Relaxed structures from a DFT study of O on C's site at the Si core of the 30° Shockley partial in SiC (F-43m)

They can include metastable forms and reference structures, such as a clean host or a free molecule. Learned potentials proposed many of the starting structures, and made any amorphous part.

The defect in the dipole's cell (C287OSi288, charge +1, net moment 1 μB), relaxed in r2SCAN:
576
Lattice="16.4965 -15.1155 0.7512 15.6266 15.1155 -0.6638 0 0 12.3218" pbc="T T T"
C 9.609 7.226 -0.277
Si 20.341 5.35 -0.158
C 20.323 7.227 -0.168
Si 11.405 7.849 -0.197
Si 22.092 7.865 -0.222
C 11.421 9.752 -0.184
C 16.857 2.196 -0.051
Si 13.275 2.822 -0.091
Si 18.619 2.831 -0.072
C 13.226 4.708 -0.144
C 18.575 4.714 -0.119
Si 15.006 5.335 -0.122
C 14.988 7.223 -0.137
Si 16.769 7.849 -0.13
C 16.772 9.736 -0.109
Si 13.218 10.374 -0.123
Si 18.55 10.362 -0.125
C 18.568 12.247 -0.076
C 13.254 12.275 -0.063
Si 11.67 0.299 0.042
Si 16.94 0.311 0.035
Si 15.06 12.899 -0.033
C 9.976 -0.363 0.116
Si 9.99 -2.251 0.23
Si 20.64 -2.188 0.182
C 22.522 -5.335 0.317
C 24.321 -2.762 0.335
Si 8.254 -4.812 0.369
Si 24.314 -4.69 0.386
C 8.275 -2.993 0.361
C 6.464 -5.388 0.455
Si 4.706 -2.234 0.546
Si 26.138 -2.178 0.633
C 4.733 -0.337 0.656
Si 3.046 0.319 0.739
C 31.657 -0.318 0.825
Si 29.905 0.333 0.884
C 3.235 2.21 0.912
C 26.275 -0.283 0.971
Si 5.059 2.819 0.974
C 5.098 4.713 1.058
Si 26.511 2.937 1.18
C 26.542 4.792 1.188
Si 6.905 5.315 1.189
Si 8.709 7.867 1.238
C 7.368 -0.501 1.259
C 8.786 2.144 1.317
C 24.749 2.362 1.278
C 10.527 4.699 1.326
Si 22.991 5.402 1.304
C 22.983 7.264 1.305
Si 10.567 2.806 1.384
Si 21.269 2.851 1.418
C 15.906 4.709 1.427
C 21.237 4.732 1.376
Si 12.316 5.33 1.377
Si 17.679 5.339 1.42
C 12.305 7.224 1.356
C 17.66 7.223 1.406
Si 14.093 7.851 1.397
Si 19.434 7.851 1.382
C 14.104 9.745 1.417
C 19.431 9.731 1.398
Si 15.893 10.369 1.438
C 23.087 -0.308 1.513
C 14.185 2.193 1.474
C 19.518 2.205 1.475
Si 15.954 2.824 1.476
C 15.928 12.262 1.495
Si 17.718 12.895 1.489
C 12.529 -0.326 1.62
C 17.851 -0.318 1.589
Si 9.002 0.268 1.571
Si 14.284 0.308 1.585
Si 19.603 0.321 1.562
Si 24.71 0.545 1.622
C 14.398 -12.894 1.697
Si 16.188 -12.267 1.673
C 16.232 -10.379 1.733
Si 18.02 -9.753 1.743
Si 16.224 -4.717 1.74
C 16.179 -2.833 1.689
Si 12.613 -2.209 1.708
Si 17.947 -2.203 1.686
Si 12.693 -9.722 1.788
C 18.034 -7.863 1.766
C 12.693 -7.848 1.802
Si 14.469 -7.225 1.768
Si 19.822 -7.239 1.801
C 14.45 -5.344 1.754
C 19.814 -5.347 1.782
Si 10.89 -4.731 1.819
Si 21.599 -4.715 1.83
C 10.858 -2.851 1.782
C 21.561 -2.824 1.766
Si 7.359 -2.302 1.841
Si 23.333 -2.161 1.791
C 23.417 -7.888 1.917
Si 9.136 -7.24 1.904
C 9.126 -5.375 1.913
C 25.221 -5.334 1.959
Si 5.577 -4.762 2.01
C 5.589 -2.891 2.036
Si 27.025 -4.73 2.098
Si 5.796 0.274 2.112
C 27.063 -2.83 2.163
Si 28.88 -2.214 2.245
C 2.18 -0.325 2.268
Si 0.434 0.318 2.316
C 29.021 -0.316 2.403
Si 27.297 0.336 2.521
C 5.988 2.153 2.504
C 27.376 2.233 2.664
Si 7.817 2.742 2.78
C 7.814 4.661 2.765
C 23.877 4.807 2.831
Si 9.608 5.315 2.839
Si 25.658 5.402 2.75
C 9.609 7.224 2.803
Si 23.886 2.958 2.85
C 13.222 4.703 2.935
Si 20.343 5.352 2.923
C 14.989 7.222 2.941
C 20.325 7.232 2.913
Si 11.405 7.847 2.882
Si 16.77 7.851 2.949
Si 22.094 7.873 2.86
C 11.422 9.747 2.896
C 11.485 2.181 2.967
C 16.86 2.197 3.029
C 22.165 2.227 2.958
Si 13.269 2.815 2.991
Si 18.621 2.832 3.009
C 18.577 4.715 2.961
Si 15.004 5.333 2.957
C 16.778 9.741 2.968
Si 13.218 10.368 2.96
Si 18.559 10.367 2.954
C 13.26 12.263 3.026
C 18.599 12.259 3.001
C 15.198 -0.321 3.131
C 20.49 -0.311 3.131
Si 11.588 0.3 3.134
Si 16.951 0.312 3.116
Si 22.222 0.334 3.063
Si 15.059 12.896 3.052
C 17.057 -12.903 3.2
Si 18.857 -12.275 3.211
C 13.516 -2.839 3.247
Si 15.277 -2.205 3.218
C 9.793 -0.344 3.217
Si 13.53 -12.255 3.26
C 13.568 -10.37 3.309
C 18.905 -10.384 3.284
Si 20.703 -9.765 3.338
Si 15.35 -9.745 3.283
C 15.357 -7.859 3.304
Si 17.139 -7.233 3.303
C 11.789 -5.354 3.344
C 17.124 -5.346 3.289
Si 13.556 -4.72 3.296
Si 18.904 -4.72 3.305
C 18.858 -2.833 3.251
Si 9.946 -2.219 3.315
Si 20.631 -2.196 3.268
C 10.032 -7.856 3.42
C 20.723 -7.867 3.355
Si 11.804 -7.228 3.356
Si 22.517 -7.243 3.43
C 22.524 -5.332 3.396
C 24.333 -2.752 3.407
C 6.456 -5.371 3.538
Si 8.219 -4.732 3.457
Si 24.318 -4.684 3.462
C 8.18 -2.816 3.454
Si 4.767 -2.242 3.621
Si 26.178 -2.191 3.711
C 4.944 -0.349 3.711
Si 3.145 0.303 3.801
C 31.654 -0.323 3.92
C 26.417 -0.322 4.04
Si 29.911 0.32 3.976
Si 24.773 0.532 3.977
C 3.259 2.197 3.986
Si 5.073 2.808 4.046
C 5.104 4.707 4.13
Si 26.537 2.91 4.242
C 26.552 4.775 4.264
Si 6.907 5.314 4.265
Si 8.709 7.864 4.316
C 8.751 2.124 4.416
C 24.783 2.344 4.364
C 10.519 4.688 4.409
Si 22.993 5.395 4.389
C 12.306 7.212 4.433
C 22.984 7.259 4.385
Si 10.553 2.791 4.471
Si 21.269 2.849 4.5
C 15.906 4.709 4.507
C 21.236 4.731 4.457
Si 12.313 5.321 4.457
Si 17.678 5.339 4.5
C 17.658 7.223 4.487
Si 14.094 7.843 4.476
Si 19.431 7.851 4.463
C 14.109 9.735 4.495
C 19.427 9.73 4.482
Si 15.896 10.366 4.517
C 23.204 -0.274 4.618
Si 14.288 0.308 4.647
C 14.186 2.193 4.551
C 19.517 2.205 4.557
Si 15.955 2.824 4.556
C 15.937 12.257 4.57
Si 17.725 12.895 4.561
C 12.536 -0.329 4.669
C 17.847 -0.318 4.677
Si 19.598 0.32 4.655
C 14.394 -12.901 4.776
Si 16.182 -12.268 4.753
C 16.229 -10.379 4.813
Si 18.018 -9.751 4.824
C 18.034 -7.861 4.846
C 14.45 -5.345 4.838
Si 16.223 -4.719 4.822
C 10.858 -2.857 4.838
C 16.177 -2.834 4.774
C 21.578 -2.812 4.845
Si 12.613 -2.213 4.775
Si 17.945 -2.203 4.77
Si 8.929 0.26 4.823
Si 12.696 -9.728 4.868
C 12.694 -7.852 4.885
Si 14.469 -7.228 4.85
Si 19.823 -7.237 4.881
C 19.818 -5.343 4.862
Si 10.891 -4.735 4.887
Si 21.605 -4.708 4.908
Si 23.364 -2.146 4.871
C 23.417 -7.89 4.996
Si 9.136 -7.245 4.968
C 9.127 -5.381 4.96
C 25.221 -5.336 5.038
Si 5.572 -4.766 5.103
C 5.575 -2.899 5.149
Si 7.337 -2.295 5.103
Si 27.027 -4.742 5.178
C 27.067 -2.845 5.252
Si 28.883 -2.217 5.33
C 2.203 -0.324 5.315
Si 0.456 0.315 5.373
Si 5.719 0.29 5.366
C 29.01 -0.32 5.501
Si 27.259 0.334 5.581
C 5.955 2.176 5.603
C 7.339 -0.489 5.682
C 27.38 2.225 5.747
C 7.807 4.668 5.847
Si 25.659 5.386 5.826
Si 7.797 2.755 5.871
Si 23.899 2.904 5.918
C 23.885 4.775 5.907
Si 9.605 5.313 5.92
C 9.609 7.22 5.882
Si 22.091 7.864 5.939
C 11.501 2.183 6.045
C 22.167 2.227 6.035
C 13.225 4.707 6.016
C 18.574 4.714 6.042
Si 15.005 5.335 6.038
Si 20.34 5.349 6.002
C 14.987 7.222 6.024
C 20.322 7.227 5.993
Si 11.409 7.834 5.958
Si 16.767 7.849 6.031
C 11.433 9.722 5.965
Si 13.226 10.356 6.036
Si 18.548 10.362 6.036
Si 22.278 0.349 6.132
C 16.857 2.196 6.111
Si 13.275 2.821 6.07
Si 18.619 2.831 6.089
C 16.771 9.736 6.052
C 13.278 12.249 6.098
C 18.567 12.248 6.086
Si 15.076 12.892 6.128
C 15.181 -0.32 6.215
C 20.525 -0.305 6.201
Si 11.67 0.298 6.203
Si 16.942 0.311 6.198
C 17.061 -12.905 6.274
Si 13.53 -12.264 6.341
Si 18.861 -12.276 6.286
C 13.505 -2.836 6.329
C 18.865 -2.83 6.331
Si 15.27 -2.205 6.3
Si 20.64 -2.19 6.343
C 9.975 -0.363 6.277
C 13.569 -10.377 6.39
C 18.907 -10.385 6.359
Si 20.704 -9.77 6.415
Si 15.349 -9.748 6.364
C 15.358 -7.861 6.385
C 20.723 -7.871 6.434
Si 11.8 -7.23 6.436
Si 17.139 -7.234 6.384
C 11.779 -5.351 6.426
C 17.126 -5.346 6.369
Si 13.55 -4.72 6.377
Si 18.907 -4.719 6.385
Si 9.99 -2.252 6.391
C 10.026 -7.856 6.501
Si 22.516 -7.248 6.509
C 22.522 -5.337 6.476
Si 8.253 -4.812 6.531
Si 24.314 -4.694 6.541
C 8.273 -2.993 6.523
C 24.324 -2.767 6.488
C 6.462 -5.389 6.617
Si 4.705 -2.233 6.708
Si 26.152 -2.202 6.772
C 4.733 -0.337 6.819
Si 3.046 0.318 6.902
C 31.692 -0.326 6.992
Si 29.948 0.313 7.031
C 26.311 -0.307 7.077
C 3.234 2.209 7.074
Si 5.058 2.818 7.135
C 5.097 4.711 7.219
Si 26.524 2.88 7.319
C 26.551 4.752 7.347
Si 6.904 5.312 7.349
C 7.367 -0.501 7.42
C 24.757 2.334 7.448
Si 8.708 7.857 7.396
C 8.786 2.143 7.478
Si 10.567 2.805 7.545
C 10.526 4.697 7.487
C 21.238 4.731 7.535
Si 12.315 5.327 7.54
Si 22.993 5.396 7.457
C 12.305 7.219 7.519
C 22.984 7.26 7.462
Si 19.432 7.852 7.542
C 14.184 2.193 7.635
C 19.521 2.205 7.636
Si 15.953 2.824 7.637
Si 21.271 2.85 7.575
C 15.905 4.71 7.588
Si 17.678 5.339 7.58
C 17.658 7.223 7.568
Si 14.093 7.846 7.561
C 14.105 9.739 7.584
C 19.43 9.732 7.559
Si 15.893 10.367 7.603
C 23.133 -0.298 7.698
Si 9.001 0.268 7.732
Si 14.283 0.308 7.746
Si 19.612 0.321 7.724
C 15.931 12.259 7.663
Si 17.72 12.893 7.654
Si 16.187 -12.272 7.833
Si 17.949 -2.203 7.848
C 12.528 -0.326 7.781
C 17.857 -0.318 7.752
Si 24.777 0.523 7.812
C 14.4 -12.908 7.857
C 16.231 -10.383 7.894
Si 18.019 -9.755 7.904
Si 12.693 -9.739 7.946
C 18.034 -7.864 7.927
Si 14.467 -7.231 7.929
C 14.449 -5.348 7.916
C 19.816 -5.346 7.942
Si 16.224 -4.719 7.901
C 10.857 -2.852 7.943
C 16.179 -2.834 7.851
C 21.57 -2.821 7.927
Si 12.612 -2.21 7.868
Si 23.347 -2.161 7.946
C 12.692 -7.859 7.963
Si 19.822 -7.239 7.961
Si 10.889 -4.732 7.979
Si 21.602 -4.714 7.987
Si 7.359 -2.302 8.003
C 23.415 -7.892 8.078
Si 9.136 -7.243 8.063
C 9.126 -5.377 8.073
C 25.221 -5.345 8.116
Si 5.576 -4.761 8.171
Si 27.037 -4.776 8.236
C 5.588 -2.891 8.198
C 27.089 -2.899 8.28
Si 5.796 0.273 8.274
Si 28.904 -2.246 8.391
C 2.184 -0.327 8.437
C 29.055 -0.344 8.539
Si 0.439 0.314 8.484
Si 27.341 0.258 8.553
C 5.988 2.152 8.665
C 27.363 2.153 8.844
Si 7.817 2.741 8.941
C 7.813 4.66 8.927
Si 25.663 5.393 8.901
Si 23.881 2.967 8.998
C 23.879 4.811 8.987
Si 9.607 5.313 9
C 9.608 7.222 8.965
Si 11.405 7.842 9.047
Si 22.094 7.872 9.018
C 11.485 2.182 9.128
C 22.167 2.231 9.119
C 13.221 4.704 9.098
C 18.576 4.716 9.121
Si 15.004 5.333 9.12
Si 20.343 5.353 9.081
C 14.988 7.222 9.106
C 20.325 7.232 9.072
Si 16.77 7.85 9.112
C 11.419 9.742 9.061
C 16.777 9.74 9.133
Si 13.216 10.364 9.126
Si 18.559 10.367 9.117
Si 22.24 0.343 9.226
C 16.86 2.197 9.189
Si 13.268 2.816 9.153
Si 18.62 2.832 9.168
C 13.251 12.264 9.196
C 18.599 12.258 9.165
Si 15.054 12.896 9.217
C 15.197 -0.321 9.291
C 20.508 -0.309 9.297
Si 11.587 0.301 9.295
Si 16.95 0.312 9.275
C 17.056 -12.905 9.363
Si 13.527 -12.28 9.422
Si 18.856 -12.276 9.373
C 18.905 -10.384 9.445
Si 15.347 -9.753 9.444
C 17.125 -5.347 9.45
C 13.515 -2.84 9.407
C 18.865 -2.831 9.412
Si 15.276 -2.205 9.379
Si 20.64 -2.195 9.429
C 9.792 -0.343 9.377
C 13.561 -10.388 9.47
Si 20.703 -9.765 9.499
C 15.355 -7.864 9.465
C 20.723 -7.866 9.516
Si 11.805 -7.231 9.514
Si 17.138 -7.235 9.464
C 11.789 -5.356 9.504
Si 13.556 -4.721 9.456
Si 18.906 -4.72 9.466
Si 9.946 -2.219 9.476
C 10.034 -7.862 9.576
Si 22.518 -7.246 9.59
C 22.525 -5.331 9.556
Si 8.218 -4.732 9.616
Si 24.32 -4.7 9.621
C 8.18 -2.816 9.614
C 24.352 -2.751 9.563
C 6.456 -5.371 9.697
Si 26.208 -2.328 9.789
Si 4.767 -2.242 9.784
O 26.624 -0.661 9.834
C 4.944 -0.349 9.875
Si 3.145 0.303 9.966
C 31.636 -0.322 10.088
Si 29.89 0.325 10.134
C 3.259 2.197 10.148
Si 24.805 0.593 10.238
Si 5.073 2.808 10.208
C 5.104 4.707 10.291
Si 26.531 2.919 10.404
C 26.555 4.779 10.418
Si 6.906 5.313 10.426
C 24.765 2.398 10.537
Si 22.99 5.402 10.547
C 22.983 7.263 10.542
Si 8.708 7.862 10.478
C 8.752 2.125 10.577
Si 10.554 2.792 10.632
C 10.519 4.689 10.571
C 21.236 4.733 10.615
Si 12.312 5.324 10.621
C 12.304 7.218 10.6
C 17.659 7.222 10.648
Si 14.093 7.846 10.641
Si 19.432 7.85 10.623
C 19.429 9.729 10.643
C 14.186 2.193 10.712
C 19.516 2.206 10.715
Si 15.955 2.824 10.716
Si 21.266 2.853 10.66
C 15.906 4.709 10.668
Si 17.679 5.339 10.66
C 14.105 9.74 10.662
Si 15.894 10.367 10.68
C 15.931 12.259 10.735
Si 17.721 12.895 10.724
C 12.536 -0.328 10.829
C 17.845 -0.318 10.834
C 23.232 -0.266 10.795
Si 14.287 0.308 10.807
Si 19.595 0.322 10.813
C 14.39 -12.9 10.944
Si 16.183 -12.267 10.915
C 16.178 -2.833 10.933
Si 12.613 -2.212 10.935
Si 17.946 -2.202 10.93
C 16.229 -10.379 10.975
Si 18.018 -9.75 10.985
Si 12.698 -9.725 11.026
C 18.034 -7.86 11.007
C 12.695 -7.85 11.044
Si 14.47 -7.226 11.01
Si 19.824 -7.235 11.042
C 14.45 -5.345 10.998
C 19.821 -5.34 11.023
Si 10.891 -4.735 11.046
Si 16.224 -4.718 10.983
C 10.858 -2.857 10.998
C 21.592 -2.806 11.004
Si 23.383 -2.146 11.041
Si 8.93 0.26 10.984
Si 9.136 -7.243 11.123
C 9.127 -5.379 11.118
Si 21.61 -4.706 11.071
C 23.416 -7.89 11.157
C 25.216 -5.337 11.201
Si 5.573 -4.766 11.263
Si 27.018 -4.741 11.344
C 5.577 -2.9 11.31
Si 7.337 -2.296 11.264
C 27.036 -2.825 11.404
Si 28.849 -2.202 11.488
C 2.194 -0.323 11.478
Si 0.444 0.318 11.536
Si 5.72 0.29 11.527
C 28.913 -0.289 11.641
C 7.34 -0.489 11.843
C 5.956 2.177 11.764
Si 27.211 0.473 11.889
C 27.379 2.306 11.942
Si 7.798 2.757 12.032
C 7.808 4.67 12.008
Si 25.655 5.402 11.985
Si 23.881 2.937 12.09
C 23.878 4.798 12.07
Si 9.606 5.317 12.082
C 11.502 2.183 12.206
C 22.16 2.231 12.195
Si 22.259 0.35 12.293
C 17.06 -12.904 12.436
Si 18.861 -12.275 12.447
C 15.18 -0.32 12.374
C 20.511 -0.303 12.353
Si 13.543 -12.235 12.509
C 18.907 -10.384 12.519
Si 15.354 -9.739 12.526
C 15.36 -7.855 12.546
Si 17.141 -7.231 12.545
C 17.128 -5.344 12.53
Si 13.551 -4.717 12.537
Si 18.908 -4.717 12.546
C 13.505 -2.835 12.489
C 18.866 -2.829 12.489
Si 15.27 -2.204 12.459
C 13.573 -10.359 12.551
Si 20.705 -9.769 12.576
C 20.723 -7.87 12.595
Si 11.801 -7.224 12.595
C 11.78 -5.347 12.586
C 10.025 -7.845 12.657
Si 22.517 -7.246 12.671
